Relaxed structures from a DFT study of these cases:
- tricarbonyl(trimethylenemethane)ruthenium adsorbed on a full inhibitor layer of (dimethylamino)dimethyl(3,3,3-trifluoropropyl)silane (bound by SiMe2(C2H4CF3)(NMe2) + H* → SiC5H10F3* + C2H7N; 0.7 per nm²) on methylated amorphous SiO2 (a model of SiOCH), with 2.8 Si-CH3 and 1.4 OH per nm²
- the reaction Ru(tmm)(CO)3 → Ru(tmm)(CO)2* + CO (Ru(tmm)(CO)3 = tricarbonyl(trimethylenemethane)ruthenium) at a full inhibitor layer of (dimethylamino)dimethyl(3,3,3-trifluoropropyl)silane (bound by SiMe2(C2H4CF3)(NMe2) + H* → SiC5H10F3* + C2H7N; 0.7 per nm²) on methylated amorphous SiO2 (a model of SiOCH), with 2.8 Si-CH3 and 1.4 OH per nm²
- the reaction O-H* + Ru(tmm)(CO)3 → O-Ru(CO)3(tmm·H)* (Ru(tmm)(CO)3 = tricarbonyl(trimethylenemethane)ruthenium) at a full inhibitor layer of (dimethylamino)dimethyl(3,3,3-trifluoropropyl)silane (bound by SiMe2(C2H4CF3)(NMe2) + H* → SiC5H10F3* + C2H7N; 0.7 per nm²) on methylated amorphous SiO2 (a model of SiOCH), with 2.8 Si-CH3 and 1.4 OH per nm²

They can include metastable forms and reference structures, such as a clean host or a free molecule. Learned potentials proposed many of the starting structures, and made any amorphous part.

A slab (C16F3H35O59RuSi30), relaxed in r2SCAN+rVV10 with the first 34 atoms held:
144
Lattice="12.0481 0 0 -0.1842 12.0409 0 0 0 27.5" pbc="T T F"
H 6.495 8.504 6
H 1.397 2.37 6.221
H 5.891 4.253 6.189
H 11.44 11.547 6.235
O 0.269 11.591 6.618
O 0.771 2.226 6.933
O 8.161 3.645 7.092
H 10.633 4.226 7.212
Si 6.606 3.958 7.436
Si 6.571 8.685 7.449
Si 0.771 0.764 7.654
O 7.192 10.182 7.743
H 2.94 4.14 7.884
Si 9.444 3.98 8.027
O 5.941 2.668 8.148
O 7.549 7.546 8.092
O 5.076 8.57 8.086
O 2.237 0.405 8.21
O 6.488 5.182 8.481
O 9.145 0.083 8.704
O 11.695 0.874 8.784
O 9.067 5.368 8.81
O 3.884 10.753 8.875
O 9.703 2.679 8.951
Si 7.654 6.183 8.968
Si 7.948 10.878 9
Si 3.326 0.06 9.347
Si 10.2 1.178 9.301
Si 4.285 9.267 9.312
O 8.806 9.659 9.647
O 2.968 8.441 9.835
O 6.863 11.426 10.101
O 5.329 9.28 10.562
O 2.308 11.819 10.685
Si 3.017 4.3 9.331
O 3.015 5.895 9.467
O 4.472 1.164 9.662
Si 5.368 2.515 9.671
O 4.385 3.746 9.989
O 1.804 3.604 10.154
O 7.309 6.465 10.517
Si 2.852 7.023 10.581
O 6.534 2.626 10.813
O 10.33 1.088 10.902
Si 9.205 9.483 11.211
O 1.414 6.788 11.295
O 11.725 3.27 11.541
O 10.682 10.036 11.472
O 4.139 7.032 11.582
Si 1.297 3.321 11.668
O 9.025 7.969 11.718
Si 7.093 11.465 11.716
Si 10.467 2.337 11.923
O 9.038 3.155 11.868
Si 4.975 8.399 11.917
Si 7.577 2.409 12.041
Si 7.681 7.092 11.953
Si 2.01 0.298 12.132
O 7.937 0.845 12.055
O 8.177 10.349 12.096
O 1.957 1.931 12.216
O 0.33 11.817 12.352
O 6.414 7.965 12.517
O 1.689 4.572 12.654
Si 1.168 6.123 12.762
Si 11.434 10.595 12.786
O 5.869 11.265 12.753
O 3.982 9.248 12.867
O 8.011 5.966 13.036
O 0.253 9.328 13.284
O 2.763 11.639 13.255
O 10.767 1.811 13.405
O 11.71 6.128 13.368
O 7.078 2.748 13.546
H 9.215 3.885 13.713
O 1.942 7.177 13.746
Si 3.36 10.29 13.943
O 10.405 11.23 13.883
Si 1.134 8.477 14.349
Si 5.971 11.242 14.42
Si 10.324 0.694 14.488
O 9.204 4.274 14.597
Si 8.519 5.759 14.573
H 7.035 9.092 14.74
H 8.268 10.345 14.708
O 8.774 0.983 14.817
O 6.234 0.717 14.949
Si 7.387 1.854 14.917
Si 11.31 6.478 14.948
O 2.246 9.533 14.856
F 3.983 2.758 14.96
O 9.72 6.801 14.966
O 4.528 10.711 14.955
C 7.266 10.11 15.059
H 1.483 2.27 15.247
H 6.249 5.435 15.439
O 0.074 7.848 15.397
H 2.403 0.841 15.708
C 7.123 6.017 15.734
H 6.843 7.072 15.726
O 11.229 0.901 15.782
H 11.405 4.165 15.772
C 2.091 1.835 16.045
H 0.887 5.03 16.037
H 4.481 7.988 15.962
C 3.348 2.652 16.142
C 11.846 5.118 16.066
H 3.748 6.314 16.184
H 7.259 10.137 16.151
C 7.313 2.766 16.503
H 6.445 3.419 16.563
F 3.102 3.925 16.558
C 3.91 7.307 16.583
H 8.214 3.345 16.687
H 7.386 5.757 16.76
H 0.988 10.661 16.799
F 4.224 2.131 17.023
H 11.562 5.334 17.099
H 11.357 10.244 17.14
Si 11.868 0.651 17.275
H 7.203 2.02 17.294
C 1.317 1.78 17.362
C 0.129 10.907 17.428
C 2.95 7.86 17.487
H 3.88 9.817 17.471
H 0.99 2.789 17.633
H 2.155 5.915 18.027
C 3.328 9.107 18.075
H 1.975 1.439 18.168
O 7.283 8.578 18.347
H 10.252 2.147 18.391
C 2.348 6.92 18.38
H 9.735 0.462 18.503
C 10.603 1.125 18.55
C 6.255 8.099 18.51
H 0.4 10.667 18.459
Ru 4.524 7.33 18.741
O 5.416 4.411 18.906
C 5.093 5.508 18.856
H 2.705 9.522 18.857
H 1.695 7.289 19.162
H 11.011 1.064 19.562
C 4.39 7.648 20.621
O 4.268 7.856 21.74

A slab (C16F3H35O59RuSi30), relaxed in r2SCAN+rVV10 with the first 34 atoms held:
144
Lattice="12.0481 0 0 -0.1842 12.0409 0 0 0 27.5" pbc="T T F"
H 6.495 8.504 6
H 1.397 2.37 6.221
H 5.891 4.253 6.189
H 11.44 11.547 6.235
O 0.269 11.591 6.618
O 0.771 2.226 6.933
O 8.161 3.645 7.092
H 10.633 4.226 7.212
Si 6.606 3.958 7.436
Si 6.571 8.685 7.449
Si 0.771 0.764 7.654
O 7.192 10.182 7.743
H 2.94 4.14 7.884
Si 9.444 3.98 8.027
O 5.941 2.668 8.148
O 7.549 7.546 8.092
O 5.076 8.57 8.086
O 2.237 0.405 8.21
O 6.488 5.182 8.481
O 9.145 0.083 8.704
O 11.695 0.874 8.784
O 9.067 5.368 8.81
O 3.884 10.753 8.875
O 9.703 2.679 8.951
Si 7.654 6.183 8.968
Si 7.948 10.878 9
Si 3.326 0.06 9.347
Si 10.2 1.178 9.301
Si 4.285 9.267 9.312
O 8.806 9.659 9.647
O 2.968 8.441 9.835
O 6.863 11.426 10.101
O 5.329 9.28 10.562
O 2.308 11.819 10.685
Si 3.019 4.301 9.328
O 3.025 5.895 9.463
O 4.473 1.163 9.663
Si 5.367 2.514 9.67
O 4.384 3.744 9.99
O 1.802 3.605 10.146
O 7.312 6.458 10.522
Si 2.852 7.022 10.577
O 6.533 2.628 10.813
O 10.328 1.09 10.901
Si 9.196 9.479 11.214
O 1.407 6.779 11.277
O 11.725 3.274 11.535
O 10.673 10.031 11.48
O 4.13 7.035 11.588
Si 1.297 3.323 11.66
O 9.015 7.966 11.726
Si 7.092 11.469 11.716
Si 10.467 2.341 11.917
O 9.038 3.16 11.864
Si 4.964 8.404 11.919
Si 7.577 2.411 12.039
Si 7.667 7.092 11.962
Si 1.998 0.302 12.125
O 7.938 0.848 12.052
O 8.172 10.35 12.099
O 1.955 1.933 12.21
O 0.312 11.831 12.327
O 6.404 7.974 12.516
O 1.698 4.571 12.644
Si 1.172 6.119 12.746
O 3.96 9.279 12.835
Si 11.43 10.606 12.782
O 5.866 11.275 12.752
O 7.984 5.978 13.065
O 0.268 9.351 13.279
O 2.727 11.639 13.266
O 10.764 1.818 13.4
O 11.719 6.115 13.365
O 7.081 2.75 13.545
H 9.242 3.892 13.685
O 1.94 7.186 13.718
Si 3.351 10.294 13.937
O 10.416 11.238 13.895
Si 1.14 8.481 14.329
Si 5.961 11.247 14.419
Si 10.322 0.705 14.487
O 9.238 4.271 14.574
Si 8.546 5.753 14.579
H 8.249 10.32 14.711
O 8.77 0.977 14.808
H 6.993 9.085 14.76
Si 7.386 1.854 14.913
F 3.987 2.722 14.914
Si 11.329 6.475 14.942
O 9.744 6.809 14.948
O 2.256 9.519 14.869
O 4.513 10.728 14.946
O 6.232 0.72 14.954
C 7.244 10.103 15.065
H 1.488 2.204 15.224
O 4.482 7.445 15.164
O 0.09 7.85 15.386
H 6.319 5.466 15.598
H 2.447 0.806 15.698
O 11.214 0.941 15.786
H 11.446 4.169 15.787
C 7.24 5.995 15.839
H 7.022 7.063 15.893
C 2.113 1.796 16.023
C 3.347 2.65 16.096
H 0.898 5.07 16.106
C 11.856 5.134 16.087
H 7.237 10.147 16.157
C 4.451 7.582 16.299
C 7.333 2.755 16.507
F 3.069 3.928 16.46
H 6.468 3.409 16.59
H 0.809 10.618 16.639
H 8.24 3.326 16.684
H 7.583 5.682 16.826
F 4.232 2.182 17.002
H 11.522 5.354 17.105
H 11.218 10.275 17.183
Si 11.867 0.656 17.266
C 1.351 1.738 17.347
H 7.236 1.995 17.287
H 3.069 10.139 17.274
C 0.051 10.892 17.377
H 1.641 8.125 17.506
H 1.051 2.751 17.635
H 2.01 1.372 18.141
Ru 4.407 7.815 18.195
C 3.538 9.881 18.213
H 10.338 2.204 18.432
C 2.174 7.899 18.421
C 6.23 8.337 18.396
H 0.44 10.621 18.361
H 9.736 0.545 18.509
O 7.312 8.687 18.54
C 10.637 1.162 18.565
C 4.664 5.969 18.631
H 4.198 10.626 18.642
O 4.812 4.872 18.92
H 1.772 7.09 19.019
C 2.899 8.941 19.08
H 11.048 1.056 19.572
C 3.685 8.515 20.198
H 4.342 9.231 20.675
H 3.306 7.721 20.829

A slab (C9F3H29O56Si30), relaxed in r2SCAN+rVV10 with the first 34 atoms held:
127
Lattice="12.0481 0 0 -0.1842 12.0409 0 0 0 27.5" pbc="T T F"
H 6.495 8.504 6
H 1.397 2.37 6.221
H 5.891 4.253 6.189
H 11.44 11.547 6.235
O 0.269 11.591 6.618
O 0.771 2.226 6.933
O 8.161 3.645 7.092
H 10.633 4.226 7.212
Si 6.606 3.958 7.436
Si 6.571 8.685 7.449
Si 0.771 0.764 7.654
O 7.192 10.182 7.743
H 2.94 4.14 7.884
Si 9.444 3.98 8.027
O 5.941 2.668 8.148
O 7.549 7.546 8.092
O 5.076 8.57 8.086
O 2.237 0.405 8.21
O 6.488 5.182 8.481
O 9.145 0.083 8.704
O 11.695 0.874 8.784
O 9.067 5.368 8.81
O 3.884 10.753 8.875
O 9.703 2.679 8.951
Si 7.654 6.183 8.968
Si 7.948 10.878 9
Si 3.326 0.06 9.347
Si 10.2 1.178 9.301
Si 4.285 9.267 9.312
O 8.806 9.659 9.647
O 2.968 8.441 9.835
O 6.863 11.426 10.101
O 5.329 9.28 10.562
O 2.308 11.819 10.685
Si 3.019 4.299 9.331
O 3.014 5.894 9.467
O 4.471 1.165 9.662
Si 5.368 2.514 9.671
O 4.387 3.747 9.989
O 1.808 3.6 10.154
O 7.304 6.463 10.516
Si 2.85 7.023 10.581
O 6.533 2.623 10.814
O 10.327 1.089 10.902
Si 9.201 9.481 11.213
O 1.41 6.787 11.294
O 11.726 3.269 11.531
O 10.68 10.026 11.481
O 4.135 7.033 11.584
Si 1.297 3.318 11.666
O 9.02 7.967 11.717
Si 7.094 11.469 11.716
Si 10.466 2.341 11.918
O 9.037 3.159 11.865
Si 4.971 8.4 11.917
Si 7.578 2.41 12.04
Si 7.676 7.091 11.951
Si 2.003 0.294 12.131
O 7.941 0.846 12.058
O 8.174 10.349 12.098
O 1.957 1.928 12.219
O 0.315 11.827 12.335
O 6.411 7.965 12.516
O 1.682 4.569 12.654
O 5.866 11.277 12.75
Si 1.159 6.119 12.759
Si 11.433 10.602 12.787
O 3.983 9.251 12.868
O 8.005 5.964 13.033
O 0.27 9.352 13.296
O 2.733 11.619 13.263
O 10.767 1.823 13.403
O 11.699 6.128 13.362
O 7.083 2.751 13.546
H 9.203 3.892 13.733
O 1.933 7.172 13.743
O 10.405 11.239 13.885
Si 3.357 10.281 13.953
Si 1.135 8.475 14.352
Si 5.966 11.25 14.417
Si 10.331 0.705 14.488
O 9.182 4.285 14.615
Si 8.501 5.772 14.575
H 7.071 9.111 14.659
O 8.786 0.999 14.831
H 8.271 10.391 14.758
Si 7.392 1.862 14.919
F 4.019 2.803 14.944
Si 11.298 6.479 14.941
O 2.266 9.5 14.878
O 6.244 0.722 14.955
O 9.708 6.81 14.963
C 7.261 10.112 15.047
O 4.523 10.73 14.951
H 1.509 2.307 15.218
H 6.224 5.463 15.421
O 0.063 7.849 15.391
H 2.448 0.892 15.681
C 7.095 6.048 15.722
H 6.814 7.103 15.695
O 11.247 0.911 15.774
H 11.411 4.164 15.752
C 2.121 1.88 16.017
C 3.364 2.717 16.118
H 0.87 5.054 16.072
C 11.827 5.121 16.065
H 7.199 10.076 16.138
C 7.312 2.777 16.505
F 3.101 3.989 16.506
H 6.45 3.44 16.553
H 8.218 3.347 16.693
H 7.345 5.798 16.753
H 1.076 10.712 16.767
F 4.234 2.217 17.023
H 11.505 5.324 17.089
H 11.454 10.255 17.09
Si 11.916 0.666 17.255
C 1.346 1.816 17.334
H 7.19 2.031 17.293
C 0.209 10.931 17.394
H 1.009 2.821 17.606
H 2.009 1.481 18.139
H 10.291 2.133 18.392
H 0.48 10.682 18.424
H 9.801 0.441 18.514
C 10.659 1.117 18.549
H 11.082 1.065 19.554

A slab (C9F3H29O56Si30), relaxed in r2SCAN+rVV10 with the first 34 atoms held:
127
Lattice="12.0481 0 0 -0.1842 12.0409 0 0 0 27.5" pbc="T T F"
H 6.495 8.504 6
H 1.397 2.37 6.221
H 5.891 4.253 6.189
H 11.44 11.547 6.235
O 0.269 11.591 6.618
O 0.771 2.226 6.933
O 8.161 3.645 7.092
H 10.633 4.226 7.212
Si 6.606 3.958 7.436
Si 6.571 8.685 7.449
Si 0.771 0.764 7.654
O 7.192 10.182 7.743
H 2.94 4.14 7.884
Si 9.444 3.98 8.027
O 5.941 2.668 8.148
O 7.549 7.546 8.092
O 5.076 8.57 8.086
O 2.237 0.405 8.21
O 6.488 5.182 8.481
O 9.145 0.083 8.704
O 11.695 0.874 8.784
O 9.067 5.368 8.81
O 3.884 10.753 8.875
O 9.703 2.679 8.951
Si 7.654 6.183 8.968
Si 7.948 10.878 9
Si 3.326 0.06 9.347
Si 10.2 1.178 9.301
Si 4.285 9.267 9.312
O 8.806 9.659 9.647
O 2.968 8.441 9.835
O 6.863 11.426 10.101
O 5.329 9.28 10.562
O 2.308 11.819 10.685
Si 3.03 4.287 9.321
O 3.05 5.884 9.445
O 4.471 1.161 9.662
Si 5.366 2.511 9.661
O 4.391 3.742 9.993
O 1.822 3.554 10.117
O 7.323 6.375 10.545
Si 2.863 7.012 10.552
O 6.547 2.632 10.767
O 10.351 1.099 10.904
O 1.398 6.752 11.207
Si 9.183 9.485 11.213
O 11.761 3.273 11.528
Si 1.329 3.285 11.637
O 4.125 7.039 11.582
O 9.015 7.95 11.627
O 10.655 10.011 11.554
O 9.059 3.206 11.702
Si 7.092 11.505 11.729
Si 10.46 2.39 11.888
Si 4.991 8.388 11.922
O 7.94 0.891 12.044
Si 7.625 2.474 11.963
Si 7.705 7.052 11.957
Si 1.964 0.259 12.123
O 8.15 10.353 12.099
O 1.958 1.893 12.22
O 0.273 11.814 12.345
O 6.431 7.933 12.493
O 1.782 4.548 12.582
Si 1.187 6.071 12.664
O 5.891 11.332 12.81
O 4.057 9.239 12.929
Si 11.37 10.629 12.862
O 8.132 6.077 13.172
O 2.654 11.524 13.239
O 11.738 5.977 13.285
O 10.688 1.909 13.403
O 7.146 2.908 13.443
O 0.154 9.381 13.481
O 1.909 7.169 13.635
O 10.342 11.333 13.92
H 10.086 8.397 13.983
H 8.449 9.031 14.047
Si 3.324 10.236 13.973
Si 1.088 8.386 14.368
Si 10.235 0.806 14.492
C 9.153 8.375 14.544
Si 5.848 11.464 14.473
Si 8.623 6.621 14.643
O 8.673 1.082 14.804
Si 7.331 2.037 14.825
O 6.078 0.996 14.859
Si 11.542 6.068 14.933
O 2.263 9.386 14.883
O 4.409 10.879 14.959
H 3.216 1.211 15.169
O 9.958 5.849 15.204
H 8.094 10.689 15.249
H 1.752 2.174 15.308
O 0.079 7.575 15.367
H 6.836 9.445 15.431
H 9.362 8.772 15.539
C 7.05 10.513 15.478
H 0.018 3.778 15.56
H 1.486 4.779 15.591
O 7.372 6.32 15.641
H 1.478 11.587 15.695
O 11.107 1.053 15.812
C 0.42 4.76 15.824
C 2.435 1.528 15.864
C 7.347 3.125 16.294
F 3.734 3.449 16.289
H 8.26 3.724 16.315
H 6.492 3.801 16.282
C 1.722 0.315 16.473
H 11.342 10.099 16.537
H 6.863 10.84 16.506
H 7.54 6.295 16.584
C 3.137 2.387 16.874
H 0.318 4.886 16.904
Si 11.994 0.438 17.064
H 7.305 2.521 17.202
H 2.165 11.903 17.248
C 11.222 10.745 17.411
F 4.103 1.714 17.535
H 10.162 10.742 17.682
F 2.305 2.883 17.819
H 11.775 10.288 18.235
H 11.876 2.59 18.272
C 11.692 1.545 18.523
H 10.655 1.452 18.854
H 0.293 1.287 19.363

A slab (C16F3H35O59RuSi30), relaxed in r2SCAN+rVV10 with the first 34 atoms held:
144
Lattice="12.0481 0 0 -0.1842 12.0409 0 0 0 27.5" pbc="T T F"
H 6.495 8.504 6
H 1.397 2.37 6.221
H 5.891 4.253 6.189
H 11.44 11.547 6.235
O 0.269 11.591 6.618
O 0.771 2.226 6.933
O 8.161 3.645 7.092
H 10.633 4.226 7.212
Si 6.606 3.958 7.436
Si 6.571 8.685 7.449
Si 0.771 0.764 7.654
O 7.192 10.182 7.743
H 2.94 4.14 7.884
Si 9.444 3.98 8.027
O 5.941 2.668 8.148
O 7.549 7.546 8.092
O 5.076 8.57 8.086
O 2.237 0.405 8.21
O 6.488 5.182 8.481
O 9.145 0.083 8.704
O 11.695 0.874 8.784
O 9.067 5.368 8.81
O 3.884 10.753 8.875
O 9.703 2.679 8.951
Si 7.654 6.183 8.968
Si 7.948 10.878 9
Si 3.326 0.06 9.347
Si 10.2 1.178 9.301
Si 4.285 9.267 9.312
O 8.806 9.659 9.647
O 2.968 8.441 9.835
O 6.863 11.426 10.101
O 5.329 9.28 10.562
O 2.308 11.819 10.685
Si 3.04 4.284 9.317
O 3.091 5.882 9.426
O 4.475 1.156 9.661
Si 5.369 2.505 9.659
O 4.391 3.731 10.001
O 1.819 3.562 10.104
Si 2.88 7.006 10.531
O 7.327 6.366 10.561
O 6.559 2.622 10.753
O 10.358 1.104 10.904
O 1.407 6.741 11.156
Si 9.159 9.458 11.216
O 11.764 3.285 11.532
O 10.639 9.98 11.532
Si 1.333 3.291 11.626
O 4.121 7.037 11.584
O 9.065 3.205 11.706
O 8.983 7.932 11.657
Si 7.089 11.503 11.723
Si 10.469 2.394 11.888
Si 4.97 8.399 11.92
O 7.95 0.884 12.042
Si 7.633 2.467 11.951
Si 7.673 7.031 12.003
Si 1.948 0.26 12.118
O 8.132 10.342 12.101
O 1.941 1.893 12.208
O 0.258 11.796 12.315
O 6.402 7.946 12.507
O 1.809 4.553 12.559
Si 1.208 6.075 12.615
Si 11.357 10.608 12.829
O 5.863 11.35 12.778
O 4.006 9.275 12.878
O 11.749 5.985 13.19
O 8.031 6.09 13.268
O 2.621 11.551 13.263
O 10.7 1.901 13.403
O 7.137 2.903 13.424
O 0.14 9.367 13.46
O 1.917 7.177 13.592
H 10.04 8.318 13.945
O 10.309 11.31 13.868
H 8.415 8.96 14.036
Si 3.293 10.246 13.959
Si 1.076 8.373 14.34
Si 5.821 11.476 14.436
Si 10.218 0.776 14.452
C 9.135 8.334 14.55
O 6.066 1 14.844
O 8.664 1.07 14.782
Si 7.326 2.029 14.8
Si 11.547 6.022 14.833
Si 8.585 6.579 14.768
O 2.237 9.388 14.874
O 4.403 10.859 14.945
O 9.986 5.763 15.086
H 8.095 10.72 15.128
O 4.7 7.61 15.173
O 0.075 7.525 15.32
H 0.091 3.723 15.359
H 6.864 9.475 15.376
C 7.063 10.543 15.404
H 1.527 4.757 15.482
H 9.383 8.815 15.495
C 0.456 4.701 15.685
O 11.094 0.952 15.789
H 1.543 1.873 15.97
O 7.624 6.263 15.99
H 6.613 3.919 16.116
C 5.358 7.45 16.087
C 7.358 3.137 16.25
H 8.324 3.637 16.343
F 3.956 2.53 16.42
H 10.956 10 16.385
H 6.912 10.88 16.435
H 0.612 10.412 16.545
H 2.379 0.451 16.587
H 0.322 4.769 16.767
C 1.928 1.403 16.878
C 11.681 10.515 17.02
H 10.078 7.619 17.098
H 7.141 2.585 17.166
Si 11.414 0.264 17.251
C 3.045 2.276 17.377
H 8.369 9.251 17.377
H 9.738 5.969 17.646
Ru 6.458 6.962 17.577
F 2.589 3.474 17.813
C 0.821 1.229 17.919
C 9.775 7.014 17.947
H 8.878 11.947 17.903
C 5.633 5.273 17.963
H 11.723 9.988 17.976
C 7.873 8.674 18.146
H 0.465 2.215 18.234
C 9.912 0.443 18.335
H 9.622 1.492 18.433
F 3.706 1.714 18.414
O 5.167 4.359 18.459
C 8.485 7.464 18.552
H 10.542 7.122 18.722
H 1.217 0.739 18.814
C 5.303 7.754 18.796
H 7.288 9.258 18.846
H 10.083 0.043 19.337
C 7.807 6.566 19.393
H 8.243 5.584 19.537
O 4.582 8.274 19.519
H 7.177 6.914 20.202

A slab (C16F3H35O59RuSi30), relaxed in r2SCAN+rVV10 with the first 34 atoms held:
144
Lattice="12.0481 0 0 -0.1842 12.0409 0 0 0 27.5" pbc="T T F"
H 6.495 8.504 6
H 1.397 2.37 6.221
H 5.891 4.253 6.189
H 11.44 11.547 6.235
O 0.269 11.591 6.618
O 0.771 2.226 6.933
O 8.161 3.645 7.092
H 10.633 4.226 7.212
Si 6.606 3.958 7.436
Si 6.571 8.685 7.449
Si 0.771 0.764 7.654
O 7.192 10.182 7.743
H 2.94 4.14 7.884
Si 9.444 3.98 8.027
O 5.941 2.668 8.148
O 7.549 7.546 8.092
O 5.076 8.57 8.086
O 2.237 0.405 8.21
O 6.488 5.182 8.481
O 9.145 0.083 8.704
O 11.695 0.874 8.784
O 9.067 5.368 8.81
O 3.884 10.753 8.875
O 9.703 2.679 8.951
Si 7.654 6.183 8.968
Si 7.948 10.878 9
Si 3.326 0.06 9.347
Si 10.2 1.178 9.301
Si 4.285 9.267 9.312
O 8.806 9.659 9.647
O 2.968 8.441 9.835
O 6.863 11.426 10.101
O 5.329 9.28 10.562
O 2.308 11.819 10.685
Si 3.04 4.284 9.317
O 3.089 5.882 9.427
O 4.475 1.156 9.661
Si 5.369 2.505 9.659
O 4.391 3.731 10
O 1.819 3.561 10.104
Si 2.88 7.006 10.532
O 7.328 6.366 10.561
O 6.559 2.623 10.753
O 10.358 1.103 10.903
O 1.408 6.742 11.158
Si 9.16 9.458 11.216
O 11.764 3.285 11.532
O 10.641 9.979 11.53
Si 1.333 3.29 11.626
O 4.122 7.038 11.584
O 9.066 3.205 11.706
O 8.983 7.932 11.657
Si 7.09 11.503 11.723
Si 10.469 2.393 11.888
Si 7.633 2.468 11.95
Si 4.97 8.399 11.921
O 7.95 0.884 12.04
Si 7.673 7.032 12.003
Si 1.948 0.26 12.118
O 8.134 10.343 12.101
O 1.941 1.893 12.208
O 0.258 11.795 12.314
O 6.402 7.946 12.507
O 1.81 4.552 12.559
Si 1.209 6.074 12.617
Si 11.359 10.606 12.827
O 5.866 11.349 12.781
O 4.006 9.275 12.88
O 11.75 5.984 13.192
O 8.031 6.091 13.268
O 2.622 11.551 13.263
O 10.701 1.899 13.402
O 7.138 2.902 13.424
O 0.142 9.365 13.456
O 1.918 7.175 13.595
H 10.04 8.322 13.948
O 10.312 11.307 13.868
H 8.414 8.963 14.036
Si 3.293 10.247 13.96
Si 1.077 8.372 14.34
Si 5.822 11.475 14.439
Si 10.219 0.773 14.45
C 9.133 8.337 14.551
O 6.068 0.999 14.846
O 8.664 1.063 14.777
Si 7.329 2.027 14.799
Si 11.547 6.023 14.835
Si 8.584 6.581 14.769
O 2.237 9.389 14.875
O 4.402 10.86 14.946
O 9.985 5.766 15.087
O 4.697 7.611 15.184
H 8.092 10.722 15.151
O 0.075 7.527 15.321
H 0.091 3.724 15.37
H 6.863 9.471 15.377
C 7.058 10.54 15.413
H 1.526 4.76 15.486
H 9.379 8.818 15.496
C 0.455 4.704 15.69
O 11.092 0.952 15.789
H 1.576 1.827 15.989
O 7.622 6.265 15.989
H 6.65 3.936 16.111
C 5.354 7.446 16.097
C 7.375 3.136 16.248
H 8.352 3.613 16.343
H 10.938 9.993 16.438
H 6.892 10.869 16.444
F 3.994 2.449 16.493
H 0.592 10.427 16.532
H 2.377 0.414 16.671
H 0.323 4.777 16.772
C 1.93 1.381 16.921
C 11.678 10.526 17.039
H 10.066 7.623 17.091
H 7.143 2.591 17.164
Si 11.399 0.273 17.258
C 3.044 2.253 17.425
H 8.355 9.249 17.393
H 9.751 5.971 17.649
Ru 6.457 6.949 17.583
F 2.595 3.477 17.793
C 0.793 1.249 17.935
C 9.776 7.018 17.944
H 8.858 11.947 17.888
C 5.639 5.255 17.961
H 11.759 10.014 18.001
H 0.435 2.248 18.207
C 7.864 8.664 18.16
C 9.884 0.451 18.326
H 9.587 1.499 18.412
F 3.654 1.724 18.509
O 5.178 4.338 18.457
C 8.484 7.455 18.555
H 10.546 7.141 18.714
C 5.304 7.725 18.814
H 1.16 0.787 18.857
H 7.278 9.24 18.866
H 10.047 0.06 19.332
C 7.813 6.546 19.391
H 8.255 5.566 19.526
O 4.58 8.235 19.541
H 7.185 6.885 20.204
